Relaxed surfaces of Ge6Ga2Zr6Sc3Te (Pmmn)

Miller indices refer to the conventional cell with roughly a = 3.9 Å, b = 3.8 Å, c = 46.9 Å. A slab's termination, or an adsorbate's site, needn't be the most stable one. Unless it was free, the lattice is the bulk crystal's, which may come from another functional.

A (001) slab (4 Ga, 12 Ge, 6 Sc, 2 Te and 12 Zr atoms), relaxed in r2SCAN+rVV10:
36
Lattice="3.8483 0 0 0 3.8891 0 0 0 59.0986" pbc="T T F"
Te 0.962 0.972 7.436
Sc 2.886 2.917 8.319
Sc 0.962 0.972 10.481
Ge 2.886 2.917 10.965
Ge 0.962 2.917 12.795
Zr 2.886 0.972 13.277
Zr 0.962 2.917 15.531
Ge 2.886 0.972 16.02
Ge 0.962 0.972 17.828
Sc 2.886 2.917 18.322
Zr 0.962 0.972 20.584
Ga 2.886 2.917 21.067
Ge 0.962 2.917 22.812
Zr 2.886 0.972 23.398
Zr 0.962 2.917 25.596
Ga 2.886 0.972 26.15
Ge 0.962 0.972 27.859
Zr 2.886 2.917 28.47
Zr 0.962 0.972 30.629
Ge 2.886 2.917 31.239
Ga 0.962 2.917 32.948
Zr 2.886 0.972 33.503
Zr 0.962 2.917 35.701
Ge 2.886 0.972 36.286
Ga 0.962 0.972 38.032
Zr 2.886 2.917 38.515
Sc 0.962 0.972 40.777
Ge 2.886 2.917 41.271
Ge 0.962 2.917 43.079
Zr 2.886 0.972 43.568
Zr 0.962 2.917 45.822
Ge 2.886 0.972 46.304
Ge 0.962 0.972 48.133
Sc 2.886 2.917 48.618
Sc 0.962 0.972 50.78
Te 2.886 2.917 51.662

A (112) slab (16 Ga, 48 Ge, 24 Sc, 8 Te and 48 Zr atoms), relaxed in r2SCAN+rVV10:
144
Lattice="5.4712 0 0 -0.0576 47.1423 0 0 0 25.8707" pbc="T T F"
Ge -0.002 35.571 7.537
Ga 4.19 3.566 7.828
Sc 2.64 36.171 7.82
Ga 2.721 38.978 7.876
Zr 5.37 38.251 8.048
Zr 1.363 4.222 8.148
Ge 1.383 6.96 8.182
Ge 1.393 30.532 8.184
Ge 2.831 18.79 8.278
Te 5.439 22.17 8.276
Zr 4.04 6.262 8.379
Ge 4.013 33.709 8.45
Sc 0.022 19.267 8.521
Te 2.726 25.349 8.545
Zr 4.06 31.026 8.561
Ge 0.004 45.607 8.602
Sc 2.701 21.42 8.697
Zr 1.281 33.215 8.772
Ge 2.709 1.781 8.885
Ge 4.187 13.712 8.909
Zr 2.666 46.201 8.887
Zr 5.44 1.185 9.116
Ge 1.383 16.877 9.138
Sc -0.01 25.914 9.124
Ge -0.03 28.614 9.162
Zr 1.385 14.21 9.251
Ge 1.257 40.501 9.258
Sc 2.664 28.166 9.385
Ga 5.377 8.537 9.49
Zr 4.116 16.419 9.502
Ga 4.009 43.74 9.518
Zr 3.995 40.96 9.62
Ge 2.731 11.786 9.831
Zr 1.263 43.233 9.828
Zr 2.648 8.981 9.868
Sc 5.434 11.314 10.121
Ge 2.685 35.297 10.388
Sc 5.406 35.838 10.362
Zr 2.683 38.064 10.594
Ga 1.404 3.294 10.707
Zr 4.119 3.894 10.675
Ga -0.036 38.574 10.74
Zr 1.382 6.064 10.898
Ge 4.131 6.662 11.03
Ge -0.006 18.606 11.13
Sc 2.725 19.057 11.08
Ge 4.065 30.181 11.095
Zr 1.316 30.685 11.06
Sc 0.003 21.304 11.24
Zr 4.07 32.914 11.345
Ge 2.717 45.26 11.413
Zr -0.041 45.896 11.425
Te 2.736 22.051 11.457
Ge 1.325 33.384 11.475
Sc 2.753 25.516 11.594
Zr 2.755 0.876 11.699
Te 0.013 24.748 11.69
Ge 0.014 1.491 11.825
Ge 1.373 13.42 11.794
Zr 4.09 13.92 11.764
Zr 1.378 16.16 12.048
Sc -0.003 27.749 11.98
Ge 2.713 28.158 12.108
Ge 4.103 16.626 12.195
Ge 4.057 40.129 12.219
Zr 1.332 40.725 12.202
Zr 0.073 8.752 12.424
Zr 4.088 42.893 12.38
Ga 2.787 8.256 12.509
Ga 1.34 43.447 12.554
Sc 2.776 10.986 12.686
Ge 0.019 11.464 12.843
Ge -0.019 35.044 13.028
Sc 2.695 35.521 13.184
Ga 4.131 3.061 13.317
Zr 5.398 37.755 13.447
Ga 2.684 38.252 13.362
Zr 1.383 3.615 13.49
Zr 4.139 5.782 13.669
Ge 1.414 6.378 13.652
Ge 1.369 29.882 13.676
Ge 2.758 18.35 13.763
Zr 4.093 30.347 13.823
Sc 0.003 18.759 13.891
Ge -0.014 45.017 14.046
Zr 1.381 32.588 14.107
Ge 4.098 33.088 14.077
Te -0.013 21.759 14.181
Zr 2.716 45.631 14.172
Sc 2.718 20.991 14.276
Zr 0.041 0.612 14.445
Ge 4.146 13.124 14.395
Te 2.735 24.457 14.414
Ge 2.754 1.248 14.458
Zr 1.401 13.594 14.525
Sc -0.003 25.204 14.63
Ge 0.006 27.902 14.741
Zr 4.155 15.823 14.81
Ge 1.407 16.326 14.776
Sc 2.746 27.45 14.791
Ge 1.341 39.845 14.84
Zr 4.09 40.443 14.973
Ga 0.036 7.933 15.13
Zr 1.352 42.614 15.195
Ga 4.067 43.214 15.163
Zr 2.788 8.443 15.277
Sc 0.066 10.669 15.509
Ge 2.786 11.21 15.482
Sc 0.037 35.193 15.75
Zr 4.208 3.274 16.043
Ge 2.74 34.722 16.04
Zr 2.823 37.527 16.002
Zr 1.477 5.548 16.25
Ga 1.462 2.767 16.352
Zr 1.355 30.088 16.368
Ga 0.094 37.97 16.38
Sc 2.807 18.341 16.485
Ge 4.214 6.006 16.613
Zr 4.087 32.297 16.619
Ge 0.03 17.894 16.709
Sc 0.01 20.593 16.747
Ge 4.089 29.63 16.732
Zr 0.031 45.322 16.755
Zr 2.805 0.306 16.983
Ge 1.285 32.796 16.962
Ge 2.762 44.726 16.986
Zr 4.19 13.292 17.099
Sc 2.77 25.087 17.173
Ge 5.467 0.901 17.269
Zr 1.411 15.482 17.31
Te 2.745 21.158 17.326
Sc -0.022 27.24 17.35
Ge 1.459 12.798 17.421
Zr 1.431 40.245 17.492
Te 0.032 24.337 17.595
Ge 2.64 27.717 17.593
Ge 4.078 15.976 17.687
Ge 4.088 39.547 17.689
Zr 4.108 42.285 17.722
Zr 0.101 8.257 17.823
Ga 2.75 7.53 17.994
Ga 1.282 42.942 18.043
Sc 2.831 10.337 18.051
Ge 0.002 10.936 18.333

A (113) slab (16 Ga, 48 Ge, 24 Sc, 8 Te and 48 Zr atoms), relaxed in r2SCAN+rVV10 with the first 54 atoms held:
144
Lattice="5.4712 0 0 2.6492 47.5375 0 0 0 26.0226" pbc="T T F"
Zr 5.399 2.248 11.142
Ge 3.959 41.849 11.14
Ge 2.664 2.842 11.246
Zr 6.695 42.424 11.241
Ge 2.635 19.968 11.471
Sc 5.37 20.41 11.548
Ge 5.342 36.704 11.627
Zr 3.959 44.592 11.621
Sc 2.606 37.189 11.712
Ga 6.695 45.135 11.716
Ge 4.017 14.744 11.944
Sc 2.635 22.59 11.93
Zr 1.281 15.219 12.027
Te 5.37 23.371 12.067
Ge 6.724 31.513 12.105
Zr 5.342 39.418 12.102
Zr 3.988 31.981 12.188
Ga 2.606 39.893 12.185
Ga 5.399 9.534 12.419
Zr 4.017 17.445 12.417
Zr 2.664 10.008 12.502
Ge 1.281 17.914 12.499
Te 2.635 26.055 12.537
Zr 6.724 34.207 12.578
Sc 5.37 26.836 12.674
Ge 3.988 34.682 12.661
Ga 1.31 4.291 12.889
Sc 5.399 12.237 12.893
Zr 4.046 4.834 12.984
Ge 2.664 12.723 12.978
Sc 2.635 29.016 13.056
Ge 5.37 29.458 13.134
Zr 1.31 7.002 13.364
Ge 5.342 46.585 13.358
Ge 4.046 7.578 13.465
Zr 8.077 47.178 13.462
Zr 2.692 1.776 13.837
Ge 6.724 41.376 13.834
Ge 5.428 2.369 13.941
Zr 3.988 41.952 13.935
Ge 5.399 19.496 14.165
Sc 2.664 19.938 14.243
Ge 2.635 36.232 14.321
Zr 6.724 44.12 14.315
Sc 5.37 36.717 14.406
Ga 3.988 44.663 14.41
Ge 1.31 14.272 14.638
Sc 5.399 22.118 14.625
Zr 4.046 14.747 14.721
Te 2.664 22.899 14.761
Ge 4.017 31.041 14.8
Zr 2.635 38.946 14.797
Zr 6.753 31.509 14.882
Ga 5.37 39.421 14.88
Ga 1.363 5.165 7.428
Zr 4.009 5.812 7.767
Ge 2.714 -0.003 7.927
Ge 4.018 8.537 8.031
Zr 5.377 0.564 8.244
Zr 1.209 7.821 8.17
Ge 5.352 3.3 8.352
Ge 6.69 42.332 8.378
Zr 2.612 2.685 8.541
Ge 5.466 20.295 8.719
Zr 3.893 42.883 8.688
Ga 3.893 45.626 8.782
Sc 2.66 20.769 8.942
Ge 2.65 37.141 8.867
Te 2.604 23.679 8.964
Zr 6.617 45.05 9.007
Ge 1.346 15.174 9.143
Sc 5.316 37.646 9.116
Sc 5.339 22.895 9.287
Ge 4.04 32.004 9.29
Ga 5.237 40.436 9.261
Ga 2.544 10.003 9.491
Zr 4.015 15.662 9.469
Ge 4.013 18.336 9.517
Te 5.344 26.79 9.52
Zr 2.493 39.859 9.464
Zr 6.707 32.486 9.647
Ge 6.684 35.182 9.695
Zr 5.281 10.432 9.84
Zr 1.277 17.854 9.815
Ge 5.354 13.214 10.027
Sc 2.606 27.343 10.047
Zr 3.946 34.675 9.964
Ga 4.051 4.708 10.232
Sc 2.585 12.722 10.249
Ge 2.61 30.028 10.231
Zr 1.291 5.304 10.296
Sc 5.302 29.575 10.401
Zr 4.015 7.455 10.679
Ge 8.069 47.029 10.707
Zr 2.663 0.115 10.768
Ge 1.292 8.051 10.834
Ga 2.666 9.016 15.079
Zr 1.325 16.958 15.097
Ge 4.045 17.449 15.124
Zr 5.422 9.539 15.207
Te 5.375 25.574 15.308
Zr 4.039 33.738 15.267
Ge 6.755 34.234 15.288
Sc 2.637 26.353 15.51
Zr 1.393 4.323 15.617
Sc 2.695 11.747 15.589
Ge 5.414 12.294 15.635
Ga 4.117 3.799 15.833
Sc 5.391 28.574 15.781
Ge 2.643 29.027 15.787
Zr 4.12 6.574 15.991
Zr 5.383 46.714 16.064
Ge 2.636 46.114 16.251
Zr 5.456 1.3 16.399
Ge 1.383 7.013 16.363
Zr 6.774 41.507 16.537
Ge 2.65 1.876 16.685
Ge 4.03 40.922 16.748
Sc 5.466 19.373 16.884
Zr 3.967 43.65 16.906
Ge 2.689 18.918 17.053
Sc 2.704 36.29 17.05
Sc 2.687 21.598 17.248
Ga 6.624 44.233 17.192
Zr 1.361 14.293 17.331
Ge 5.4 35.749 17.254
Zr 5.353 38.494 17.4
Zr 4.01 31.139 17.479
Ge 4.101 13.777 17.597
Zr 4.06 16.475 17.603
Ga 2.55 39.074 17.675
Zr 2.732 9.191 17.769
Te 5.42 22.151 17.785
Ge 6.747 30.663 17.786
Zr 6.738 33.334 17.786
Ga 5.388 8.451 17.86
Ge 1.256 16.955 17.988
Sc 5.462 11.259 18.122
Sc 5.419 26.119 18.076
Ge 3.933 33.811 18.141
Ge 2.637 11.851 18.423
Te 2.68 25.33 18.431
Sc 2.627 28.246 18.35
Ge 5.291 28.724 18.602

A (113) slab (16 Ga, 48 Ge, 24 Sc, 8 Te and 48 Zr atoms), relaxed in r2SCAN+rVV10 with the first 58 atoms held:
144
Lattice="5.4712 0 0 2.6492 47.5375 0 0 0 26.4924" pbc="T T F"
Zr 1.31 7.002 11.139
Ge 5.342 46.585 11.134
Ge 4.046 7.578 11.24
Zr 8.077 47.178 11.238
Zr 2.692 1.776 11.612
Ge 6.724 41.376 11.609
Ge 5.428 2.369 11.716
Zr 3.988 41.952 11.71
Ge 5.399 19.496 11.94
Sc 2.664 19.938 12.018
Ge 2.635 36.232 12.096
Zr 6.724 44.12 12.09
Sc 5.37 36.717 12.181
Ga 3.988 44.663 12.185
Ge 1.31 14.272 12.413
Sc 5.399 22.118 12.4
Zr 4.046 14.747 12.497
Te 2.664 22.899 12.537
Ge 4.017 31.041 12.575
Zr 2.635 38.946 12.572
Zr 6.753 31.509 12.657
Ga 5.37 39.421 12.655
Ga 2.692 9.061 12.889
Zr 1.31 16.973 12.887
Zr 5.428 9.536 12.972
Ge 4.046 17.441 12.969
Te 5.399 25.583 13.007
Zr 4.017 33.735 13.047
Sc 2.664 26.364 13.144
Ge 6.753 34.21 13.131
Ga 4.075 3.819 13.359
Sc 2.692 11.765 13.363
Ge 5.428 12.25 13.448
Zr 1.339 4.362 13.454
Sc 5.399 28.544 13.526
Ge 2.664 28.986 13.604
Zr 4.075 6.53 13.834
Ge 2.635 46.113 13.828
Ge 1.339 7.105 13.935
Zr 5.37 46.706 13.932
Zr 5.457 1.303 14.306
Ge 4.017 40.904 14.304
Ge 2.721 1.897 14.41
Zr 6.753 41.48 14.405
Ge 2.692 19.024 14.635
Sc 5.428 19.466 14.712
Ge 5.399 35.759 14.791
Zr 4.017 43.648 14.785
Sc 2.664 36.245 14.876
Ga 6.753 44.191 14.88
Ge 4.075 13.8 15.108
Sc 2.692 21.646 15.094
Zr 1.339 14.275 15.191
Te 5.428 22.427 15.231
Ge 6.781 30.568 15.27
Zr 5.399 38.474 15.267
Ga 2.664 38.948 15.35
Zr 4.046 31.037 15.352
Ga 2.733 9.883 7.415
Zr 5.378 10.543 7.741
Ga 4.144 4.716 7.878
Ge 5.468 13.269 8.037
Sc 2.642 12.614 8.121
Zr 1.329 5.302 8.203
Ge 1.247 8.044 8.324
Ge 2.657 47.073 8.389
Zr 3.98 7.436 8.531
Zr 2.671 0.103 8.678
Ge 2.664 2.833 8.816
Ge 3.981 41.861 8.847
Zr 5.391 2.232 9.01
Ge 2.753 19.837 9.186
Zr 6.655 42.416 9.159
Ge 5.414 36.669 9.337
Ga 6.656 45.161 9.253
Sc 5.417 20.302 9.408
Te 5.371 23.212 9.437
Ge 4.002 14.815 9.461
Zr 3.908 44.58 9.472
Sc 2.609 37.174 9.586
Ga 2.529 39.965 9.728
Sc 2.633 22.441 9.755
Ge 6.804 31.531 9.76
Zr 1.264 15.162 9.863
Zr 5.256 39.388 9.934
Ge 1.302 17.867 9.99
Te 2.638 26.315 9.989
Zr 4 32.013 10.117
Ga 5.415 9.476 10.212
Ge 3.976 34.709 10.164
Zr 2.658 10.022 10.278
Zr 4.036 17.426 10.277
Zr 6.71 34.203 10.434
Sc 5.371 26.869 10.516
Ga 1.348 4.25 10.698
Zr 4.064 4.836 10.744
Sc 5.396 12.211 10.672
Ge 5.374 29.555 10.7
Ge 2.683 12.747 10.815
Sc 2.595 29.101 10.871
Zr 2.802 9.02 15.628
Zr 4.077 16.486 15.551
Ge 1.331 16.972 15.585
Zr 6.803 33.266 15.737
Ga 5.533 8.519 15.812
Te 2.669 25.097 15.776
Ge 4.048 33.762 15.757
Sc 5.527 11.324 16.029
Sc 5.402 25.879 15.979
Zr 4.155 3.89 16.074
Ga 1.406 3.317 16.291
Sc 2.685 28.1 16.25
Ge 5.408 28.553 16.256
Zr 1.406 6.056 16.39
Ge 2.764 11.72 16.407
Zr 2.676 46.247 16.533
Ge 4.08 6.61 16.697
Ge 5.402 45.643 16.721
Zr 2.743 0.835 16.866
Zr 4.068 41.036 17.007
Ge 5.405 1.403 17.157
Ge 6.795 40.45 17.218
Sc 2.769 18.897 17.357
Zr 6.732 43.178 17.375
Ge 5.469 18.431 17.517
Sc 5.469 35.817 17.52
Zr 4.102 13.876 17.745
Sc 5.458 21.118 17.71
Ge 2.694 35.277 17.725
Ga 3.918 43.763 17.662
Ge 1.304 13.251 17.886
Zr 6.776 30.666 17.949
Zr 2.647 38.022 17.87
Zr 1.37 15.965 18.053
Ga 5.314 38.602 18.144
Te 2.72 21.672 18.26
Ge 4.041 30.191 18.256
Zr 4.032 32.862 18.255
Ge 4.031 16.482 18.446
Sc 2.713 25.644 18.544
Ge 6.698 33.339 18.61
Sc 5.393 27.773 18.819
Te 5.446 24.856 18.901
Ge 2.586 28.249 19.07

A (112) slab (16 Ga, 48 Ge, 24 Sc, 8 Te and 48 Zr atoms), relaxed in r2SCAN+rVV10 with the first 54 atoms held:
144
Lattice="5.4712 0 0 -0.0576 47.1423 0 0 0 26.6227" pbc="T T F"
Zr 4.075 42.902 11.313
Ga 2.75 8.264 11.397
Ga 1.339 43.45 11.377
Zr 0.014 8.743 11.453
Sc 2.75 10.991 11.715
Ge 0.014 11.48 11.773
Ge -0.014 35.027 11.77
Sc 2.721 35.517 11.827
Zr -0.014 37.765 12.09
Ga 2.721 38.243 12.146
Ga 4.132 3.057 12.165
Zr 1.397 3.605 12.229
Zr 4.132 5.791 12.485
Ge 1.368 29.872 12.544
Ge 1.397 6.371 12.553
Ge 2.75 18.31 12.571
Sc 0.014 18.756 12.623
Zr 4.103 30.345 12.6
Sc 2.75 20.954 12.88
Zr 1.368 32.589 12.862
Ge 4.103 33.068 12.918
Ge -0.014 44.991 12.934
Te 0.014 21.742 12.972
Zr 2.721 45.59 13.004
Zr 0.043 0.6 13.255
Ge 2.779 1.199 13.325
Ge 4.132 13.122 13.341
Te 2.75 24.448 13.288
Zr 1.397 13.601 13.397
Sc 0.014 25.236 13.38
Sc 2.75 27.434 13.637
Zr 4.132 15.845 13.66
Ge 1.397 16.318 13.715
Ge 0.014 27.879 13.689
Ge 1.368 39.819 13.707
Zr 4.103 40.399 13.774
Zr 1.368 42.585 14.03
Ga 0.043 7.947 14.114
Ga 4.103 43.133 14.094
Zr 2.779 8.425 14.17
Sc 0.043 10.673 14.432
Ge 2.779 11.163 14.49
Ge 2.75 34.71 14.487
Sc 0.014 35.199 14.544
Zr 2.75 37.447 14.807
Ga 1.425 2.74 14.882
Zr 4.161 3.288 14.946
Ga 0.014 37.926 14.862
Zr 1.425 5.474 15.202
Ge 4.161 6.054 15.27
Ge 0.043 17.993 15.288
Sc 2.779 18.439 15.34
Ge 4.132 29.555 15.261
Zr 1.397 30.027 15.317
Ge -0.001 45.63 7.477
Ge 4.159 13.705 7.837
Zr 2.66 46.245 7.78
Ge 2.788 1.827 7.87
Zr 5.452 1.148 8.014
Zr 1.356 14.251 8.175
Ge 1.415 16.956 8.204
Ge 1.327 40.455 8.209
Zr 4.078 16.35 8.43
Ga 3.994 43.773 8.426
Zr 4.004 41.026 8.524
Ga 0.071 8.464 8.578
Zr 1.247 43.198 8.678
Zr 2.745 9.068 8.83
Ge 2.684 11.826 8.813
Sc 5.386 11.28 9.04
Ge 2.766 35.304 8.99
Ga 1.318 3.43 9.21
Sc -0.039 35.82 9.208
Ga 5.345 38.614 9.196
Zr 2.603 38.053 9.434
Zr 4.045 3.875 9.565
Ge 4.075 6.652 9.617
Ge -0.021 18.57 9.641
Ge 4.157 30.197 9.706
Zr 1.335 6.141 9.852
Sc 2.681 18.969 9.927
Te 2.724 21.898 9.865
Ge 1.33 33.394 9.929
Zr 1.352 30.7 10.034
Sc -0.014 21.21 10.227
Te -0.011 24.993 10.233
Zr 4.063 32.905 10.226
Ge 2.715 45.276 10.272
Zr -0.04 45.916 10.317
Zr 2.758 0.906 10.57
Ge 0.043 1.538 10.669
Ge 1.375 13.406 10.698
Zr 4.097 13.915 10.709
Sc 2.722 25.584 10.727
Ge 2.726 28.278 10.756
Zr 1.37 16.129 10.976
Sc 5.418 27.833 10.954
Ge 4.077 40.115 11.039
Ge 4.117 16.619 11.078
Zr 1.332 40.718 11.053
Zr 4.155 32.276 15.574
Ge 1.4 32.772 15.565
Zr 0.042 45.251 15.638
Sc 0.017 20.638 15.747
Te 2.754 21.434 15.779
Zr 2.848 0.316 15.902
Ge 2.767 44.693 15.855
Zr 4.182 13.223 16.045
Te 0.014 24.125 16.096
Ge 0.108 0.819 16.241
Sc 2.747 24.916 16.246
Ge 1.439 12.789 16.329
Zr 1.41 15.517 16.282
Sc 0.034 27.152 16.386
Ge 2.757 27.603 16.363
Zr 1.42 40.101 16.399
Ge 4.146 39.531 16.639
Zr 4.095 42.26 16.647
Ge 4.144 15.853 16.679
Zr 0.18 8.141 16.828
Ga 1.285 42.867 16.892
Sc 2.809 10.357 17.048
Ga 2.911 7.566 17.079
Sc 2.819 34.927 17.207
Ge 0.004 10.881 17.277
Ge 0.044 34.401 17.442
Zr 0 37.148 17.432
Zr 1.447 3.071 17.548
Ga 4.098 2.345 17.659
Zr 4.239 5.108 17.746
Ga 2.666 37.741 17.675
Zr 4.125 29.817 17.93
Ge 2.683 17.473 18.023
Sc 0.021 17.993 17.957
Ge 1.429 5.759 18.057
Zr 1.382 32.024 18.112
Sc 2.801 20.115 18.276
Ge 1.391 29.361 18.263
Ge 4.048 32.521 18.44
Te 0.06 20.759 18.844
Sc 0.061 24.854 18.828
Sc 2.741 26.988 18.973
Te 2.793 24.09 19.233
Ge 5.404 27.481 19.194

A (111) slab (16 Ga, 48 Ge, 24 Sc, 8 Te and 48 Zr atoms), relaxed in r2SCAN+rVV10:
144
Lattice="5.4712 0 0 2.7068 46.9036 0 0 0 25.7643" pbc="T T F"
Te 2.706 25.345 6.937
Sc 5.436 26.028 7.504
Ge 5.57 28.669 7.54
Ga 4.178 3.502 7.618
Sc 2.757 28.141 7.684
Ge 1.364 6.905 7.831
Zr 1.35 4.168 7.91
Ge 2.789 35.285 7.948
Zr 4.022 6.216 8.057
Ga 5.502 38.699 8.148
Sc 5.432 35.891 8.205
Ge 4.131 13.627 8.29
Zr 2.681 37.985 8.345
Ge 1.395 16.885 8.493
Zr 1.331 14.19 8.615
Ge 2.768 45.349 8.602
Ge 2.702 1.764 8.747
Ge 4.124 30.383 8.705
Zr 4.057 16.291 8.771
Ge 6.815 33.44 8.918
Zr 5.43 45.951 8.862
Zr 5.434 1.181 9.002
Ga 5.354 8.528 9.072
Zr 6.859 30.718 9.143
Ge 2.675 11.783 9.287
Zr 4.08 33.021 9.266
Zr 2.624 8.983 9.445
Ge 4.035 40.278 9.465
Sc 5.386 11.314 9.596
Ga 6.775 43.525 9.601
Te 2.737 21.872 9.707
Ge 5.434 18.574 9.795
Zr 6.771 40.754 9.808
Zr 4.029 43.029 9.924
Sc 2.737 25.619 9.988
Sc 2.665 18.986 10.078
Te 5.47 24.78 10.068
Sc 5.471 21.26 10.241
Sc 5.464 27.841 10.256
Ge 2.742 28.29 10.37
Ga 1.397 3.351 10.506
Zr 4.111 3.947 10.45
Zr 1.366 6.123 10.585
Ge 4.115 6.723 10.692
Ge 5.48 35.135 10.812
Sc 2.721 35.671 10.765
Zr 5.46 37.903 10.899
Ga 2.741 38.418 11.023
Zr 4.077 13.985 11.149
Ge 1.356 13.483 11.195
Zr 1.345 16.215 11.302
Ge 4.091 16.703 11.425
Ge 5.484 45.119 11.425
Zr 2.725 45.754 11.412
Zr 2.753 0.98 11.597
Ge 5.482 1.599 11.698
Ge 6.842 30.038 11.747
Zr 4.115 30.538 11.678
Zr 6.852 32.787 11.841
Zr 5.531 8.865 12.001
Ge 4.112 33.265 11.951
Ga 2.773 8.372 12.109
Sc 2.747 11.1 12.185
Ge 5.461 11.59 12.308
Ge 6.832 40.034 12.438
Zr 4.106 40.628 12.398
Zr 6.859 42.799 12.489
Ga 4.111 43.358 12.639
Sc 5.485 18.95 12.715
Sc 2.767 21.21 12.714
Ge 2.728 18.522 12.755
Te 2.738 24.628 12.788
Te 5.498 21.957 12.977
Sc 5.469 25.374 13.05
Sc 2.751 27.634 13.049
Ge 5.508 28.063 13.009
Ga 4.125 3.227 13.125
Zr 1.376 3.786 13.276
Ge 1.403 6.55 13.326
Zr 4.13 5.956 13.366
Ge 2.775 34.995 13.456
Sc 5.489 35.484 13.579
Ga 5.462 38.213 13.655
Ge 4.124 13.319 13.813
Zr 2.705 37.719 13.763
Zr 1.384 13.798 13.923
Ge 1.394 16.547 14.017
Zr 4.121 16.046 14.086
Ge 2.754 44.986 14.066
Zr 5.483 45.604 14.168
Ge 2.751 1.465 14.339
Ge 4.145 29.881 14.339
Zr 5.511 0.83 14.353
Zr 6.89 30.37 14.462
Zr 4.159 32.599 14.616
Ge 6.88 33.101 14.569
Ga 5.495 8.167 14.741
Zr 2.776 8.682 14.865
Sc 5.515 10.913 15
Ge 2.756 11.45 14.953
Ge 4.121 39.861 15.072
Zr 6.869 40.461 15.18
Zr 4.125 42.638 15.314
Ga 6.839 43.233 15.258
Ge 5.494 18.295 15.394
Sc 2.772 18.744 15.508
Sc 2.765 25.324 15.523
Te 2.765 21.805 15.697
Sc 5.57 27.599 15.686
Zr 4.206 3.556 15.84
Sc 5.499 20.965 15.777
Zr 1.464 5.831 15.956
Ge 2.802 28.011 15.97
Te 5.499 24.713 16.057
Ga 1.461 3.06 16.163
Sc 2.85 35.271 16.169
Ge 4.201 6.307 16.299
Zr 5.611 37.601 16.32
Zr 4.156 13.563 16.499
Ge 5.561 34.801 16.477
Zr 1.376 15.867 16.621
Ga 2.881 38.057 16.693
Ge 1.421 13.144 16.846
Zr 2.802 45.403 16.762
Zr 2.805 0.633 16.902
Zr 4.179 30.294 16.994
Ge 5.534 44.82 17.018
Ge 4.112 16.202 17.059
Zr 6.905 32.395 17.15
Ge 5.467 1.235 17.163
Ge 6.84 29.7 17.271
Zr 5.554 8.6 17.42
Ge 4.104 32.958 17.474
Ga 2.733 7.885 17.617
Sc 2.804 10.694 17.559
Zr 4.213 40.369 17.708
Ge 5.447 11.299 17.817
Ge 6.872 39.679 17.934
Zr 6.886 42.417 17.854
Sc 5.479 18.444 18.08
Ga 4.057 43.083 18.146
Ge 2.666 17.915 18.224
Sc 2.8 20.557 18.26
Te 5.53 21.24 18.828
